Relaxed structures from a DFT study of these cases, among others:
- the reaction Al* + F* + HI(g) → AlI* + HF(g) at a top Al atom (originally bonded to 4 F and 2 O) on amorphous AlOF
- the reaction AlI* + 2 F* → Al vacancy + AlF2I(g) at a top Al atom (originally bonded to 4 F and 2 O) on amorphous AlOF
- the reaction Al* + 3 F* → Al vacancy + AlF3(g) at a top Al atom (originally bonded to 4 F and 2 O) on amorphous AlOF
- the reaction Al* + 3 F* + HI(g) → Al vacancy + AlF2I(g) + HF(g) at a top Al atom (originally bonded to 4 F and 2 O) on amorphous AlOF
- the vacancy left by removing a top Al atom (originally bonded to 4 F and 2 O) and 3 F on amorphous AlOF
- gaseous AlF2I
- the reaction Al* + F* + SiI4(g) → AlI* + SiFI3(g) at a top Al atom (originally bonded to 4 F and 2 O) on amorphous AlOF
- the reaction Al* + 3 F* + SiI4(g) → Al vacancy + AlF2I(g) + SiFI3(g) at a top Al atom (originally bonded to 4 F and 2 O) on amorphous AlOF

They can include metastable forms and reference structures, such as a clean host or a free molecule. Learned potentials proposed many of the starting structures, and made any amorphous part.

A slab (Al36F35IO36), relaxed in r2SCAN+rVV10 with the first 50 atoms held:
108
Lattice="11.8 0 0 0 11.8 0 0 0 30" pbc="T T F"
F 10.697 7.894 6
F 9.956 0.698 6.312
F 0.081 10.541 6.388
F 7.578 2.884 6.626
F 10.168 3.12 6.922
Al 11.182 9.065 7.038
F 0.736 4.896 7.112
F 4.406 11.67 7.09
F 0.494 1.266 7.216
F 5.581 4.692 7.21
Al 8.903 1.732 7.39
Al 10.992 11.716 7.613
F 3.149 5.864 7.743
O 7.801 0.434 7.751
O 10.007 10.14 7.834
Al 11.315 3.894 7.93
F 7.989 8.231 7.868
F 2.638 10.022 7.952
Al 6.657 3.512 8.078
O 0.449 8.503 8.326
O 5.63 2.116 8.474
Al 1.987 4.706 8.517
Al 3.735 11.307 8.586
O 10.121 1.186 8.706
Al 4.669 5.369 8.722
Al 6.506 0.613 8.793
F 8.25 3.054 8.789
O 0.904 3.211 8.783
F 10.396 4.955 8.819
Al 1.187 1.349 8.881
O 0.516 11.398 8.9
O 2.969 1.115 9.017
O 3.532 3.892 8.958
O 5.281 7.063 9.12
Al 8.951 9.459 9.069
Al 6.886 7.761 9.151
Al 1.305 9.852 9.228
F 1.041 6.029 9.378
O 5.343 11.234 9.398
Al 4.187 2.355 9.492
O 6.14 4.533 9.494
Al 11.675 7.544 9.806
O 9.956 8.141 9.762
O 7.263 9.385 9.835
O 7.86 6.577 10.014
F 2.766 10.49 10.148
Al 9.255 0.782 10.188
F 3.42 5.972 10.242
F 9.342 10.8 10.253
O 7.462 0.971 10.381
F 0.824 1.425 10.61
O 0.749 8.886 10.707
Al 5.928 10.297 10.818
Al 6.981 5.272 10.889
Al 4.432 7.235 10.896
O 4.887 8.917 11.005
O 4.958 2.049 11.069
Al 9.277 7.066 11.078
O 10.996 6.386 11.171
Al 6.699 2.132 11.504
F 2.49 3.455 11.52
O 10.071 1.25 11.593
F 0.089 3.505 11.657
O 7.487 3.705 11.67
O 5.593 6.092 11.691
O 4.712 11.163 11.997
F 2.696 1.108 12.127
Al 1.195 2.152 12.144
Al 11.647 5.152 12.219
O 3.212 7.799 12.221
Al 3.745 9.617 12.285
O 8.281 5.956 12.401
O 9.168 8.261 12.408
Al 0.64 9.369 12.384
F 6.957 9.954 12.363
Al 4.532 1.055 12.611
O 2.106 10.258 12.841
Al 10.615 0.283 12.875
O 1.428 5.42 12.942
O 10.98 10.274 12.853
O 6.355 1.308 13.046
F 10.233 4.489 13.032
Al 2.869 4.165 13.124
O 0.478 0.857 13.2
Al 8.34 4.295 13.195
F 0.702 7.885 13.256
Al 9.276 9.808 13.304
F 4.117 2.897 13.372
Al 5.483 6.028 13.442
Al 2.381 6.868 13.481
O 9.008 11.59 13.618
F 1.658 2.999 13.726
O 3.804 5.559 13.671
Al 8.214 7.343 13.694
F 8.51 2.702 13.853
F 6.566 4.724 13.919
O 6.386 7.487 13.883
F 4.688 9.388 13.864
Al 1.89 11.7 13.877
Al 6.459 9.335 14.028
F 3.568 0.462 14.152
Al 7.549 0.704 14.23
O 8.186 9.043 14.472
F 6.508 11 14.635
F 2.503 7.469 15.022
F 1.343 11.248 15.363
I 9.146 5.868 15.599
F 7.633 1.218 15.791

A slab (Al36F35IO36), relaxed in r2SCAN+rVV10 with the first 50 atoms held:
108
Lattice="11.8 0 0 0 11.8 0 0 0 30" pbc="T T F"
F 10.697 7.894 6
F 9.956 0.698 6.312
F 0.081 10.541 6.388
F 7.578 2.884 6.626
F 10.168 3.12 6.922
Al 11.182 9.065 7.038
F 0.736 4.896 7.112
F 4.406 11.67 7.09
F 0.494 1.266 7.216
F 5.581 4.692 7.21
Al 8.903 1.732 7.39
Al 10.992 11.716 7.613
F 3.149 5.864 7.743
O 7.801 0.434 7.751
O 10.007 10.14 7.834
Al 11.315 3.894 7.93
F 7.989 8.231 7.868
F 2.638 10.022 7.952
Al 6.657 3.512 8.078
O 0.449 8.503 8.326
O 5.63 2.116 8.474
Al 1.987 4.706 8.517
Al 3.735 11.307 8.586
O 10.121 1.186 8.706
Al 4.669 5.369 8.722
Al 6.506 0.613 8.793
F 8.25 3.054 8.789
O 0.904 3.211 8.783
F 10.396 4.955 8.819
Al 1.187 1.349 8.881
O 0.516 11.398 8.9
O 2.969 1.115 9.017
O 3.532 3.892 8.958
O 5.281 7.063 9.12
Al 8.951 9.459 9.069
Al 6.886 7.761 9.151
Al 1.305 9.852 9.228
F 1.041 6.029 9.378
O 5.343 11.234 9.398
Al 4.187 2.355 9.492
O 6.14 4.533 9.494
Al 11.675 7.544 9.806
O 9.956 8.141 9.762
O 7.263 9.385 9.835
O 7.86 6.577 10.014
F 2.766 10.49 10.148
Al 9.255 0.782 10.188
F 3.42 5.972 10.242
F 9.342 10.8 10.253
O 7.462 0.971 10.381
F 0.758 1.521 10.621
O 0.744 8.896 10.71
Al 5.927 10.286 10.812
Al 7.001 5.245 10.897
Al 4.443 7.227 10.885
Al 9.305 7.028 11.039
O 4.883 8.913 10.979
O 4.946 2.014 11.077
O 11.02 6.387 11.105
Al 6.687 2.081 11.54
F 2.358 3.414 11.521
O 10.02 1.202 11.628
O 5.587 6.055 11.686
O 7.402 3.666 11.811
F 11.674 3.618 11.967
O 4.716 11.148 11.999
F 2.617 1.09 12.201
Al 1.05 2.214 12.198
O 3.258 7.784 12.229
Al 11.709 5.37 12.35
O 8.306 5.876 12.303
Al 3.75 9.601 12.28
O 9.184 8.177 12.409
Al 0.64 9.378 12.391
F 6.943 9.878 12.392
Al 4.499 1.035 12.614
O 1.569 5.466 12.845
O 2.116 10.257 12.829
O 10.968 10.25 12.899
Al 10.539 0.279 12.955
O 6.361 1.233 13.077
Al 2.855 4.164 13.104
O 0.421 0.855 13.21
F 0.739 7.879 13.242
F 4.108 2.895 13.318
Al 9.295 9.7 13.327
Al 8.125 4.441 13.354
Al 5.423 6.007 13.428
Al 2.438 6.881 13.503
O 8.923 11.448 13.644
O 3.8 5.53 13.744
F 10.709 5.634 13.653
Al 8.232 7.229 13.659
F 1.651 3.025 13.768
O 6.396 7.399 13.847
F 4.697 9.308 13.84
Al 1.904 11.747 13.811
F 6.426 4.665 13.98
Al 6.463 9.187 14.018
F 3.617 0.45 14.153
Al 7.42 0.445 14.273
O 8.212 8.884 14.494
I 9.589 2.837 14.63
F 8.443 5.856 14.721
F 6.454 10.799 14.718
F 2.549 7.523 15.027
F 1.394 11.307 15.32
F 7.361 1.087 15.791

A slab (Al36F35IO36), relaxed in r2SCAN+rVV10 with the first 50 atoms held:
108
Lattice="11.8 0 0 0 11.8 0 0 0 30" pbc="T T F"
F 10.697 7.894 6
F 9.956 0.698 6.312
F 0.081 10.541 6.388
F 7.578 2.884 6.626
F 10.168 3.12 6.922
Al 11.182 9.065 7.038
F 0.736 4.896 7.112
F 4.406 11.67 7.09
F 0.494 1.266 7.216
F 5.581 4.692 7.21
Al 8.903 1.732 7.39
Al 10.992 11.716 7.613
F 3.149 5.864 7.743
O 7.801 0.434 7.751
O 10.007 10.14 7.834
Al 11.315 3.894 7.93
F 7.989 8.231 7.868
F 2.638 10.022 7.952
Al 6.657 3.512 8.078
O 0.449 8.503 8.326
O 5.63 2.116 8.474
Al 1.987 4.706 8.517
Al 3.735 11.307 8.586
O 10.121 1.186 8.706
Al 4.669 5.369 8.722
Al 6.506 0.613 8.793
F 8.25 3.054 8.789
O 0.904 3.211 8.783
F 10.396 4.955 8.819
Al 1.187 1.349 8.881
O 0.516 11.398 8.9
O 2.969 1.115 9.017
O 3.532 3.892 8.958
O 5.281 7.063 9.12
Al 8.951 9.459 9.069
Al 6.886 7.761 9.151
Al 1.305 9.852 9.228
F 1.041 6.029 9.378
O 5.343 11.234 9.398
Al 4.187 2.355 9.492
O 6.14 4.533 9.494
Al 11.675 7.544 9.806
O 9.956 8.141 9.762
O 7.263 9.385 9.835
O 7.86 6.577 10.014
F 2.766 10.49 10.148
Al 9.255 0.782 10.188
F 3.42 5.972 10.242
F 9.342 10.8 10.253
O 7.462 0.971 10.381
F 0.826 1.455 10.612
O 0.757 8.881 10.705
Al 5.933 10.299 10.816
Al 6.98 5.278 10.914
Al 4.437 7.23 10.908
O 4.906 8.911 11.02
O 4.947 2.05 11.07
Al 9.272 7.06 11.068
O 10.989 6.381 11.173
Al 6.685 2.119 11.496
F 2.432 3.479 11.52
O 10.116 1.239 11.561
F 0.012 3.525 11.722
O 7.476 3.683 11.665
O 5.584 6.072 11.738
O 4.706 11.173 11.988
F 2.68 1.126 12.144
Al 1.164 2.174 12.156
O 3.213 7.815 12.222
Al 11.644 5.193 12.263
Al 3.757 9.625 12.292
O 8.292 5.889 12.379
O 9.141 8.26 12.371
Al 0.656 9.381 12.377
F 6.966 10.011 12.354
Al 4.522 1.06 12.609
O 2.117 10.271 12.842
O 10.994 10.272 12.838
Al 10.62 0.283 12.864
O 6.357 1.308 13.041
O 1.418 5.45 12.954
Al 2.842 4.194 13.121
Al 8.507 4.198 13.08
O 0.473 0.867 13.209
F 10.3 4.615 13.247
F 4.09 2.926 13.347
F 0.702 7.899 13.256
Al 9.295 9.792 13.278
Al 5.429 6.112 13.502
Al 2.365 6.903 13.489
F 8.802 2.57 13.618
O 9.017 11.571 13.577
F 1.639 3.024 13.735
O 3.753 5.603 13.668
Al 8.26 7.339 13.702
O 6.421 7.535 13.841
F 4.717 9.413 13.863
Al 1.899 11.721 13.87
Al 6.498 9.359 14.012
F 3.586 0.478 14.151
Al 7.571 0.671 14.183
O 8.211 9.067 14.46
F 6.532 11.02 14.654
F 9.217 6.503 14.788
I 6.656 4.409 15.04
F 2.523 7.545 15.012
F 1.375 11.276 15.366
F 7.703 1.327 15.689

A slab (Al36F35IO36), relaxed in r2SCAN+rVV10 with the first 50 atoms held:
108
Lattice="11.8 0 0 0 11.8 0 0 0 30" pbc="T T F"
F 10.697 7.894 6
F 9.956 0.698 6.312
F 0.081 10.541 6.388
F 7.578 2.884 6.626
F 10.168 3.12 6.922
Al 11.182 9.065 7.038
F 0.736 4.896 7.112
F 4.406 11.67 7.09
F 0.494 1.266 7.216
F 5.581 4.692 7.21
Al 8.903 1.732 7.39
Al 10.992 11.716 7.613
F 3.149 5.864 7.743
O 7.801 0.434 7.751
O 10.007 10.14 7.834
Al 11.315 3.894 7.93
F 7.989 8.231 7.868
F 2.638 10.022 7.952
Al 6.657 3.512 8.078
O 0.449 8.503 8.326
O 5.63 2.116 8.474
Al 1.987 4.706 8.517
Al 3.735 11.307 8.586
O 10.121 1.186 8.706
Al 4.669 5.369 8.722
Al 6.506 0.613 8.793
F 8.25 3.054 8.789
O 0.904 3.211 8.783
F 10.396 4.955 8.819
Al 1.187 1.349 8.881
O 0.516 11.398 8.9
O 2.969 1.115 9.017
O 3.532 3.892 8.958
O 5.281 7.063 9.12
Al 8.951 9.459 9.069
Al 6.886 7.761 9.151
Al 1.305 9.852 9.228
F 1.041 6.029 9.378
O 5.343 11.234 9.398
Al 4.187 2.355 9.492
O 6.14 4.533 9.494
Al 11.675 7.544 9.806
O 9.956 8.141 9.762
O 7.263 9.385 9.835
O 7.86 6.577 10.014
F 2.766 10.49 10.148
Al 9.255 0.782 10.188
F 3.42 5.972 10.242
F 9.342 10.8 10.253
O 7.462 0.971 10.381
F 0.744 1.434 10.597
O 0.783 8.857 10.705
Al 5.949 10.319 10.834
Al 7.002 5.249 10.918
Al 4.468 7.212 10.926
Al 9.277 7.036 11.045
O 4.944 2.053 11.058
O 10.995 6.363 11.15
O 5.031 8.866 11.15
Al 6.681 2.143 11.492
F 2.405 3.415 11.507
O 10.016 1.134 11.665
O 5.573 6.02 11.716
F 11.778 3.445 11.77
O 7.51 3.667 11.773
F 2.673 1.079 12.044
O 4.691 11.128 12.03
Al 1.146 2.085 12.155
Al 11.634 5.142 12.227
F 7.179 10.585 12.202
O 8.209 5.933 12.288
O 3.267 7.749 12.274
O 9.151 8.166 12.422
Al 0.739 9.286 12.396
Al 3.873 9.541 12.443
Al 4.457 1.037 12.563
Al 10.634 0.132 12.895
O 1.421 5.367 12.931
O 11.066 10.122 12.918
O 2.18 10.167 12.919
O 6.306 1.239 12.99
Al 2.816 4.099 13.113
O 0.49 0.741 13.188
F 10.245 4.694 13.179
F 0.73 7.786 13.24
F 4.083 2.838 13.333
Al 8.313 4.453 13.332
Al 9.388 9.583 13.423
Al 5.416 5.939 13.467
Al 2.391 6.797 13.498
Al 7.393 0.014 13.571
Al 8.1 7.246 13.632
F 1.631 2.92 13.731
O 3.756 5.465 13.699
O 9.088 11.326 13.657
F 6.509 4.658 13.945
Al 1.872 11.603 13.931
O 6.334 7.325 14.003
F 4.789 9.336 13.986
F 3.507 0.464 14.136
O 8.201 8.84 14.538
F 8.634 5.892 14.643
F 6.589 10.854 14.76
Al 6.372 8.965 14.865
I 8.762 2.455 14.956
F 2.486 7.407 15.036
F 1.304 11.19 15.418
F 5.976 8.796 16.446

A slab (Al36F35IO36), relaxed in r2SCAN+rVV10 with the first 50 atoms held:
108
Lattice="11.8 0 0 0 11.8 0 0 0 30" pbc="T T F"
F 10.697 7.894 6
F 9.956 0.698 6.312
F 0.081 10.541 6.388
F 7.578 2.884 6.626
F 10.168 3.12 6.922
Al 11.182 9.065 7.038
F 0.736 4.896 7.112
F 4.406 11.67 7.09
F 0.494 1.266 7.216
F 5.581 4.692 7.21
Al 8.903 1.732 7.39
Al 10.992 11.716 7.613
F 3.149 5.864 7.743
O 7.801 0.434 7.751
O 10.007 10.14 7.834
Al 11.315 3.894 7.93
F 7.989 8.231 7.868
F 2.638 10.022 7.952
Al 6.657 3.512 8.078
O 0.449 8.503 8.326
O 5.63 2.116 8.474
Al 1.987 4.706 8.517
Al 3.735 11.307 8.586
O 10.121 1.186 8.706
Al 4.669 5.369 8.722
Al 6.506 0.613 8.793
F 8.25 3.054 8.789
O 0.904 3.211 8.783
F 10.396 4.955 8.819
Al 1.187 1.349 8.881
O 0.516 11.398 8.9
O 2.969 1.115 9.017
O 3.532 3.892 8.958
O 5.281 7.063 9.12
Al 8.951 9.459 9.069
Al 6.886 7.761 9.151
Al 1.305 9.852 9.228
F 1.041 6.029 9.378
O 5.343 11.234 9.398
Al 4.187 2.355 9.492
O 6.14 4.533 9.494
Al 11.675 7.544 9.806
O 9.956 8.141 9.762
O 7.263 9.385 9.835
O 7.86 6.577 10.014
F 2.766 10.49 10.148
Al 9.255 0.782 10.188
F 3.42 5.972 10.242
F 9.342 10.8 10.253
O 7.462 0.971 10.381
F 0.78 1.411 10.598
O 0.738 8.885 10.707
Al 6.989 5.268 10.894
Al 4.461 7.229 10.93
Al 5.997 10.334 10.858
O 4.94 2.055 11.069
Al 9.245 7.105 11.081
O 5.026 8.89 11.143
O 10.948 6.39 11.192
Al 6.68 2.14 11.457
F 2.43 3.426 11.512
O 10.032 1.244 11.624
F 0.038 3.474 11.673
O 7.519 3.685 11.68
O 5.576 6.025 11.722
O 4.736 11.156 12.038
F 2.68 1.09 12.106
Al 1.155 2.1 12.139
F 7.362 10.512 12.089
Al 11.587 5.127 12.212
O 3.235 7.785 12.228
O 8.197 5.965 12.407
O 8.958 8.306 12.369
Al 0.546 9.392 12.381
Al 3.795 9.596 12.352
Al 4.518 1.056 12.617
O 10.809 10.24 12.751
Al 10.599 0.221 12.871
O 1.363 5.403 12.932
O 2.083 10.218 12.853
O 6.365 1.358 13.027
F 10.151 4.435 13.008
Al 2.777 4.124 13.116
Al 8.817 9.966 13.091
O 0.464 0.791 13.187
Al 8.305 4.337 13.211
F 0.684 7.886 13.228
F 4.06 2.867 13.364
Al 5.409 5.821 13.462
Al 2.332 6.862 13.45
Al 8.027 7.405 13.628
F 1.587 2.958 13.724
O 3.721 5.483 13.669
O 9.009 11.71 13.71
F 6.54 4.541 13.916
Al 1.878 11.654 13.89
F 8.471 2.713 14.015
F 4.727 9.409 13.952
F 3.546 0.45 14.148
Al 7.71 1.057 14.129
O 6.255 7.191 14.114
O 7.768 9.143 14.325
Al 6.112 8.807 14.857
F 2.509 7.462 14.986
F 1.327 11.242 15.384
I 9.155 5.997 15.521
F 7.178 0.811 15.661
F 5.769 8.971 16.442

A slab (Al36F35IO36), relaxed in r2SCAN+rVV10 with the first 50 atoms held:
108
Lattice="11.8 0 0 0 11.8 0 0 0 30" pbc="T T F"
F 10.697 7.894 6
F 9.956 0.698 6.312
F 0.081 10.541 6.388
F 7.578 2.884 6.626
F 10.168 3.12 6.922
Al 11.182 9.065 7.038
F 0.736 4.896 7.112
F 4.406 11.67 7.09
F 0.494 1.266 7.216
F 5.581 4.692 7.21
Al 8.903 1.732 7.39
Al 10.992 11.716 7.613
F 3.149 5.864 7.743
O 7.801 0.434 7.751
O 10.007 10.14 7.834
Al 11.315 3.894 7.93
F 7.989 8.231 7.868
F 2.638 10.022 7.952
Al 6.657 3.512 8.078
O 0.449 8.503 8.326
O 5.63 2.116 8.474
Al 1.987 4.706 8.517
Al 3.735 11.307 8.586
O 10.121 1.186 8.706
Al 4.669 5.369 8.722
Al 6.506 0.613 8.793
F 8.25 3.054 8.789
O 0.904 3.211 8.783
F 10.396 4.955 8.819
Al 1.187 1.349 8.881
O 0.516 11.398 8.9
O 2.969 1.115 9.017
O 3.532 3.892 8.958
O 5.281 7.063 9.12
Al 8.951 9.459 9.069
Al 6.886 7.761 9.151
Al 1.305 9.852 9.228
F 1.041 6.029 9.378
O 5.343 11.234 9.398
Al 4.187 2.355 9.492
O 6.14 4.533 9.494
Al 11.675 7.544 9.806
O 9.956 8.141 9.762
O 7.263 9.385 9.835
O 7.86 6.577 10.014
F 2.766 10.49 10.148
Al 9.255 0.782 10.188
F 3.42 5.972 10.242
F 9.342 10.8 10.253
O 7.462 0.971 10.381
F 0.744 1.434 10.597
O 0.783 8.857 10.705
Al 5.949 10.319 10.834
Al 7.002 5.249 10.918
Al 4.468 7.212 10.926
Al 9.277 7.036 11.045
O 4.944 2.053 11.058
O 10.995 6.362 11.15
O 5.031 8.866 11.15
Al 6.681 2.143 11.492
F 2.405 3.415 11.507
O 10.016 1.134 11.665
O 5.573 6.02 11.716
F 11.779 3.444 11.77
O 7.51 3.666 11.773
F 2.673 1.079 12.044
O 4.691 11.128 12.03
Al 1.146 2.085 12.155
Al 11.634 5.142 12.226
F 7.179 10.586 12.202
O 8.209 5.933 12.288
O 3.267 7.749 12.274
O 9.151 8.166 12.422
Al 0.739 9.286 12.396
Al 3.873 9.541 12.443
Al 4.457 1.037 12.563
Al 10.634 0.132 12.895
O 1.421 5.367 12.931
O 11.066 10.122 12.918
O 2.18 10.167 12.919
O 6.306 1.239 12.989
Al 2.816 4.099 13.113
O 0.49 0.741 13.188
F 10.245 4.694 13.179
F 0.73 7.786 13.239
F 4.083 2.838 13.333
Al 8.313 4.453 13.332
Al 9.389 9.582 13.424
Al 5.417 5.939 13.467
Al 2.391 6.797 13.498
Al 7.394 0.014 13.571
Al 8.1 7.246 13.632
F 1.631 2.92 13.731
O 3.756 5.465 13.699
O 9.088 11.326 13.657
F 6.509 4.658 13.944
Al 1.872 11.603 13.931
O 6.334 7.325 14.004
F 4.789 9.336 13.986
F 3.507 0.464 14.136
O 8.201 8.84 14.538
F 8.634 5.892 14.643
F 6.59 10.854 14.76
Al 6.372 8.965 14.865
I 8.762 2.455 14.956
F 2.486 7.407 15.036
F 1.305 11.191 15.418
F 5.976 8.796 16.446

A slab (Al36F35IO36), relaxed in r2SCAN+rVV10 with the first 50 atoms held:
108
Lattice="11.8 0 0 0 11.8 0 0 0 30" pbc="T T F"
F 10.697 7.894 6
F 9.956 0.698 6.312
F 0.081 10.541 6.388
F 7.578 2.884 6.626
F 10.168 3.12 6.922
Al 11.182 9.065 7.038
F 0.736 4.896 7.112
F 4.406 11.67 7.09
F 0.494 1.266 7.216
F 5.581 4.692 7.21
Al 8.903 1.732 7.39
Al 10.992 11.716 7.613
F 3.149 5.864 7.743
O 7.801 0.434 7.751
O 10.007 10.14 7.834
Al 11.315 3.894 7.93
F 7.989 8.231 7.868
F 2.638 10.022 7.952
Al 6.657 3.512 8.078
O 0.449 8.503 8.326
O 5.63 2.116 8.474
Al 1.987 4.706 8.517
Al 3.735 11.307 8.586
O 10.121 1.186 8.706
Al 4.669 5.369 8.722
Al 6.506 0.613 8.793
F 8.25 3.054 8.789
O 0.904 3.211 8.783
F 10.396 4.955 8.819
Al 1.187 1.349 8.881
O 0.516 11.398 8.9
O 2.969 1.115 9.017
O 3.532 3.892 8.958
O 5.281 7.063 9.12
Al 8.951 9.459 9.069
Al 6.886 7.761 9.151
Al 1.305 9.852 9.228
F 1.041 6.029 9.378
O 5.343 11.234 9.398
Al 4.187 2.355 9.492
O 6.14 4.533 9.494
Al 11.675 7.544 9.806
O 9.956 8.141 9.762
O 7.263 9.385 9.835
O 7.86 6.577 10.014
F 2.766 10.49 10.148
Al 9.255 0.782 10.188
F 3.42 5.972 10.242
F 9.342 10.8 10.253
O 7.462 0.971 10.381
F 0.773 1.41 10.599
O 0.766 8.872 10.707
Al 5.942 10.312 10.818
Al 6.99 5.264 10.904
Al 4.461 7.213 10.934
O 4.946 2.046 11.058
Al 9.278 7.048 11.065
O 5.014 8.873 11.137
O 10.997 6.378 11.16
Al 6.683 2.148 11.477
F 2.47 3.416 11.503
O 10.035 1.176 11.639
F 0.071 3.466 11.671
O 7.501 3.683 11.664
O 5.587 6.04 11.725
O 4.714 11.135 12.044
F 2.685 1.076 12.055
Al 1.175 2.099 12.139
Al 11.644 5.132 12.202
F 7.199 10.567 12.169
O 3.244 7.763 12.251
O 8.239 5.929 12.385
O 9.124 8.221 12.399
Al 0.703 9.312 12.396
Al 3.846 9.552 12.42
Al 4.469 1.051 12.577
Al 10.629 0.191 12.886
O 1.427 5.376 12.922
O 2.157 10.192 12.902
O 11.025 10.18 12.898
O 6.331 1.271 12.999
F 10.225 4.512 13.001
Al 2.838 4.114 13.108
O 0.488 0.78 13.19
Al 8.343 4.28 13.21
F 0.724 7.817 13.244
F 4.099 2.837 13.347
Al 9.335 9.672 13.37
Al 5.466 5.911 13.483
Al 2.392 6.811 13.489
Al 7.326 11.761 13.52
F 1.643 2.939 13.715
O 3.782 5.477 13.685
Al 8.126 7.305 13.662
O 9.055 11.452 13.662
F 6.563 4.617 13.922
Al 1.869 11.626 13.924
F 8.562 2.8 13.983
O 6.349 7.309 14.043
F 4.749 9.311 13.964
F 3.512 0.465 14.142
O 8.099 8.994 14.445
F 6.474 10.913 14.741
Al 6.315 8.981 14.853
F 2.502 7.416 15.027
F 1.293 11.205 15.405
I 9.238 5.954 15.568
F 5.942 8.842 16.442
